Relaxed structures: PbO on HgI2

In the stack, the two sheets are strained by up to about 3% to share a cell.

The stack (Hg4I8O10Pb10), relaxed in r2SCAN+rVV10:
32
Lattice="8.7653 0 0 0 8.7653 0 0 0 23.745" pbc="T T F"
I 2.187 0 7.002
I 2.19 4.383 7.005
I 6.576 4.383 7.006
I 6.578 8.764 7.003
Hg 4.382 0.002 8.786
Hg 0.001 4.381 8.794
Hg 4.382 4.384 8.789
Hg 0 8.764 8.793
I 0.004 2.197 10.598
I 4.386 2.181 10.576
I 4.376 6.572 10.581
I 8.764 6.579 10.603
Pb 7.32 1.042 14.312
Pb 3.811 2.806 14.327
Pb 0.31 4.551 14.312
Pb 5.576 6.305 14.322
Pb 2.063 8.06 14.308
O 0.312 0.169 15.532
O 2.939 1.048 15.536
O 5.57 1.922 15.535
O 8.197 2.796 15.529
O 2.057 3.68 15.541
O 4.695 4.554 15.545
O 7.329 5.427 15.538
O 1.187 6.307 15.527
O 3.814 7.183 15.533
O 6.446 8.059 15.541
Pb 4.691 0.169 16.752
Pb 1.184 1.921 16.751
Pb 6.448 3.674 16.753
Pb 2.937 5.433 16.753
Pb 8.202 7.183 16.752
